Relaxed structures from a DFT study of one Ir atom on free-standing monolayer h-BN with a 21.8° tilt boundary of pentagons and heptagons, with B-B bonds

They can include metastable forms and reference structures, such as a clean host or a free molecule. Learned potentials proposed many of the starting structures, and made any amorphous part.

A slab (B48IrN48, net moment 3 μB), relaxed in r2SCAN+rVV10:
97
Lattice="13.252 0 0 0 19.331 0 0 0 14" pbc="T T F"
N 10.025 9.661 5.647
N 3.403 9.659 5.679
B 4.26 8.55 5.836
B 10.882 8.554 5.841
B 4.274 10.764 5.837
B 10.9 10.76 5.829
N 5.636 8.942 5.877
N 12.26 8.938 5.884
N 5.649 10.373 5.875
N 12.274 10.367 5.877
B 2.021 9.653 6.019
B 8.641 9.667 5.988
N 3.758 7.276 6.147
N 10.377 7.3 6.213
B 6.644 7.993 6.194
N 1.435 8.318 6.231
N 8.053 8.325 6.211
N 1.456 10.988 6.25
N 8.08 11.018 6.187
B 6.67 11.33 6.171
N 3.793 12.037 6.165
N 10.418 12.026 6.179
B 0.02 8.009 6.252
B 0.043 11.292 6.255
B 8.995 12.163 6.346
B 2.338 7.17 6.377
B 8.953 7.182 6.403
B 2.378 12.124 6.426
N 6.19 12.699 6.425
B 4.728 6.285 6.495
N 6.139 6.631 6.458
B 4.779 13.023 6.507
N 12.764 6.685 6.623
N 12.81 12.623 6.617
B 11.395 12.963 6.641
Ir 13.053 19.041 6.59
B 11.343 6.368 6.695
N 8.532 13.484 6.706
B 7.122 13.765 6.728
B 7.058 5.585 6.825
N 1.862 5.882 6.811
N 8.467 5.89 6.831
N 4.24 4.99 6.896
N 1.925 13.389 6.929
B 2.811 4.813 7.046
B 0.448 5.653 6.988
N 4.317 14.302 6.964
B 9.489 14.525 7.033
N 6.663 15.108 7.038
N 6.578 4.25 7.148
B 0.506 13.62 7.063
N 10.913 14.228 7.109
B 5.174 3.917 7.153
B 2.897 14.435 7.209
B 5.257 15.391 7.175
B 9.409 4.882 7.254
N 10.843 5.146 7.254
N 9.03 15.874 7.287
B 7.601 16.183 7.266
N 4.698 2.559 7.393
N 2.328 3.521 7.442
B 5.623 1.417 7.543
B 3.258 2.416 7.497
B 7.504 3.216 7.514
N 13.223 4.387 7.489
B 11.881 15.212 7.492
N 4.781 16.73 7.488
B 10.03 16.905 7.514
N 7.11 17.556 7.47
B 5.677 17.913 7.522
N 2.733 1.109 7.648
B 11.799 4.149 7.641
N 0.043 14.875 7.588
N 11.438 16.577 7.635
N 5.079 19.319 7.585
N 7.027 1.831 7.68
B 0.913 3.307 7.666
N 8.909 3.587 7.653
N 2.446 15.681 7.739
B 3.354 16.815 7.725
B 12.574 17.445 7.659
N 9.556 18.238 7.669
B 8.128 18.541 7.681
B 3.609 19.295 7.682
N 11.698 0.444 7.809
B 1.302 0.849 7.793
N 2.807 18.114 7.849
B 10.307 0.14 7.889
B 8.054 0.864 7.902
B 12.211 1.767 8.008
N 0.407 1.982 7.961
B 9.884 2.591 7.997
B 1.032 15.87 7.965
B 1.376 18.31 7.975
N 9.419 1.259 8.141
N 11.302 2.875 8.059
N 0.552 17.167 8.353

A slab (B48IrN48, net moment 3 μB), relaxed in r2SCAN+rVV10:
97
Lattice="13.252 0 0 0 19.331 0 0 0 14" pbc="T T F"
Ir 0.715 19.323 4.995
B 1.417 1.075 6.476
B 1.417 18.24 6.477
N 2.845 1.192 6.75
N 2.845 18.124 6.75
B 3.643 19.323 6.837
B 8.067 0.822 6.934
N 9.47 1.172 6.863
N 9.47 18.144 6.864
B 8.067 18.494 6.934
B 10.3 19.323 6.896
N 11.753 19.323 7.106
N 5.086 19.324 7.159
B 5.651 1.38 7.336
B 12.299 1.404 7.308
N 0.454 1.784 7.295
N 7.067 1.767 7.297
N 0.454 17.532 7.295
N 7.067 17.55 7.3
B 5.651 17.936 7.337
B 12.299 17.912 7.309
B 3.318 2.376 7.369
B 9.951 2.396 7.363
B 3.318 16.94 7.37
B 9.951 16.921 7.367
N 4.743 2.509 7.573
N 11.377 2.521 7.561
B 7.551 3.113 7.624
B 7.551 16.204 7.628
N 4.742 16.808 7.574
N 11.377 16.795 7.564
B 0.932 3.101 7.708
N 2.353 3.393 7.73
N 8.975 3.41 7.677
N 2.353 15.923 7.731
N 8.975 15.907 7.682
B 0.932 16.215 7.709
B 5.209 3.846 7.886
B 11.841 3.849 7.913
N 6.616 4.162 7.931
N 6.616 15.154 7.934
B 5.209 15.47 7.888
B 11.841 15.467 7.917
N 13.246 4.147 8.029
B 9.453 4.717 8.044
B 9.453 14.6 8.05
N 13.246 15.17 8.031
B 2.829 4.702 8.09
N 4.264 4.912 8.142
N 10.889 4.917 8.139
N 4.264 14.404 8.143
N 10.889 14.4 8.144
B 2.829 14.614 8.09
B 7.086 5.508 8.213
B 7.086 13.809 8.216
B 0.463 5.496 8.29
N 1.875 5.773 8.334
N 8.499 5.787 8.268
N 1.875 13.543 8.335
N 8.499 13.53 8.274
B 0.462 13.82 8.292
B 4.745 6.237 8.433
B 11.37 6.237 8.449
N 6.157 6.587 8.447
N 6.157 12.729 8.449
B 4.745 13.079 8.433
N 12.783 6.582 8.497
B 8.968 7.128 8.535
B 8.968 12.189 8.54
N 12.783 12.735 8.5
B 11.37 13.08 8.454
B 2.343 7.12 8.574
B 6.651 7.968 8.619
N 8.06 8.292 8.611
N 8.06 11.025 8.615
B 6.651 11.348 8.621
B 2.343 12.196 8.573
N 3.771 7.254 8.691
N 10.394 7.256 8.685
B 0.025 7.965 8.665
N 1.435 8.287 8.657
N 1.435 11.029 8.656
B 0.025 11.351 8.666
N 3.771 12.062 8.688
N 10.394 12.061 8.692
N 5.634 8.943 8.824
B 2.001 9.658 8.787
B 8.627 9.658 8.758
N 5.634 10.373 8.823
B 4.263 8.55 8.884
B 10.885 8.55 8.894
N 12.258 8.943 8.858
N 12.259 10.374 8.86
B 4.262 10.766 8.882
B 10.885 10.767 8.898
N 3.401 9.658 9.005
N 10.022 9.658 9.004

A slab (B48IrN48, net moment 3 μB), relaxed in r2SCAN+rVV10:
97
Lattice="13.252 0 0 0 19.331 0 0 0 14" pbc="T T F"
N 3.411 9.677 5.512
N 10.023 9.689 5.489
B 10.878 8.574 5.634
B 4.262 8.566 5.678
N 5.637 8.958 5.733
N 12.258 8.958 5.676
N 5.659 10.39 5.725
N 12.275 10.386 5.711
B 4.285 10.782 5.671
B 10.901 10.783 5.689
B 2.026 9.669 5.836
B 8.643 9.686 5.837
N 3.755 7.29 5.976
N 10.369 7.309 5.969
B 0.017 8.024 6.035
B 6.642 8.002 6.024
N 1.433 8.332 6.034
N 8.051 8.337 6.028
B 6.68 11.346 6.038
N 3.808 12.058 5.992
N 1.464 11.004 6.067
N 8.089 11.036 6.068
B 0.05 11.305 6.089
N 10.428 12.046 6.069
B 2.334 7.182 6.187
B 8.946 7.185 6.176
B 9.006 12.181 6.244
B 4.72 6.291 6.316
N 6.131 6.636 6.273
B 2.391 12.137 6.258
N 6.208 12.715 6.294
B 11.334 6.371 6.441
N 12.755 6.696 6.383
B 4.796 13.037 6.359
N 12.821 12.629 6.484
B 11.409 12.977 6.534
B 7.046 5.579 6.607
N 1.854 5.892 6.615
N 8.456 5.884 6.581
N 8.551 13.499 6.627
B 7.14 13.776 6.634
N 4.228 4.992 6.714
B 0.436 5.674 6.773
N 1.942 13.385 6.799
N 4.338 14.305 6.84
Ir 13.174 18.98 6.784
N 6.561 4.241 6.937
B 2.8 4.821 6.868
B 5.156 3.914 6.978
B 9.396 4.875 6.997
N 10.829 5.145 6.987
B 0.523 13.601 6.962
N 10.934 14.237 7.039
B 9.508 14.536 6.987
N 6.685 15.115 6.967
B 2.922 14.418 7.111
B 5.277 15.387 7.095
B 7.619 16.186 7.25
N 4.674 2.558 7.263
B 7.487 3.21 7.31
N 2.315 3.535 7.29
N 13.203 4.422 7.291
N 9.053 15.878 7.299
B 5.6 1.413 7.429
B 3.237 2.419 7.393
N 8.892 3.586 7.419
B 11.779 4.163 7.414
N 4.798 16.716 7.444
N 7.008 1.829 7.528
B 0.893 3.361 7.511
B 11.906 15.192 7.487
N 7.118 17.555 7.464
B 5.678 17.911 7.48
N 5.055 19.314 7.521
B 1.266 0.962 7.59
N 2.704 1.104 7.595
N 0.063 14.82 7.567
B 10.048 16.904 7.608
B 3.577 19.276 7.634
N 2.483 15.626 7.722
N 11.468 16.561 7.732
B 3.382 16.778 7.715
B 8.129 18.54 7.714
B 8.034 0.877 7.828
N 0.379 2.057 7.843
B 9.86 2.611 7.828
B 1.382 18.048 7.809
N 2.817 18.075 7.847
N 9.559 18.233 7.798
N 11.683 0.451 7.932
B 12.18 1.794 7.939
N 11.277 2.903 7.869
B 12.632 17.388 7.881
B 10.295 0.165 7.974
B 1.071 15.763 8.008
N 9.387 1.294 8.069
N 0.616 17.021 8.511
